Relaxed surfaces of BiYSe2 (R-3m)

Miller indices refer to the conventional cell with roughly a = 4.0 Å, c = 27.2 Å. A slab's termination, or an adsorbate's site, needn't be the most stable one. Unless it was free, the lattice is the bulk crystal's, which may come from another functional.

A (01-12) slab (5 Bi, 10 Se and 5 Y atoms), relaxed in r2SCAN+rVV10 with the first 6 atoms held:
20
Lattice="3.9716 0 0 0 9.292 0 0 0 30.0491" pbc="T T F"
Se 1.986 0.235 12.4
Se 0 3.116 14.316
Y 1.986 1.251 15.025
Bi 0 5.897 15.025
Se 0 8.678 15.733
Se 1.986 2.267 17.649
Se 0 5.664 7.949
Y 1.986 3.737 8.573
Se 0 1.782 8.774
Bi 0 7.537 9.889
Se 1.986 3.998 11.271
Y 0 2.063 11.595
Bi 1.986 6.64 12.157
Bi 1.986 5.154 17.893
Y 0 0.439 18.454
Se 1.986 7.796 18.778
Bi 0 4.257 20.161
Se 0 0.719 21.275
Y 1.986 8.056 21.476
Se 0 6.13 22.101

A (0 1 -1 11) slab (14 Bi, 28 Se and 14 Y atoms), relaxed in r2SCAN+rVV10 with the first 22 atoms held:
56
Lattice="7.9432 0 0 1.9858 15.4963 0 0 0 29.2906" pbc="T T F"
Se 3.972 14.365 11.984
Se 7.943 14.365 11.984
Y 3.972 0.75 12.647
Y 7.943 0.75 12.647
Se 1.986 2.632 13.309
Se 5.957 2.632 13.309
Bi 3.972 7.099 13.646
Bi 7.943 7.099 13.646
Se 1.986 11.566 13.983
Se 5.957 11.566 13.983
Y 3.972 13.447 14.645
Y 7.943 13.447 14.645
Se 1.986 15.329 15.307
Se 5.957 15.329 15.307
Bi 1.986 4.299 15.645
Bi 5.957 4.299 15.645
Se 3.972 8.766 15.982
Se 7.943 8.766 15.982
Y 1.986 10.648 16.644
Y 5.957 10.648 16.644
Se 3.972 12.529 17.306
Se 7.943 12.529 17.306
Se 1.981 5.009 8.08
Se 5.961 5.009 8.074
Bi 1.979 14.837 8.273
Y 3.973 6.687 9.033
Y 7.94 6.658 9.102
Se 1.98 8.685 9.512
Se 5.961 8.679 9.528
Se 7.946 1.555 9.922
Bi 3.481 12.733 9.864
Bi 8.424 12.732 9.864
Se 3.972 1.619 9.963
Y 2.046 3.523 10.458
Y 5.902 3.52 10.454
Se 3.976 5.339 11.411
Se 7.943 5.25 11.444
Bi 1.989 9.078 12.241
Bi 5.955 9.067 12.247
Bi 3.974 2.331 17.043
Bi 7.94 2.32 17.049
Se 1.986 6.148 17.847
Se 5.953 6.059 17.879
Y 4.027 7.878 18.836
Y 7.883 7.875 18.832
Se 5.957 9.78 19.328
Se 1.983 9.843 19.368
Bi 3.491 14.162 19.426
Bi 8.434 14.161 19.427
Se 3.968 2.719 19.762
Se 7.949 2.713 19.778
Y 1.989 4.74 20.189
Y 5.956 4.711 20.257
Bi 1.993 12.057 21.017
Se 3.968 6.389 21.216
Se 7.948 6.389 21.211
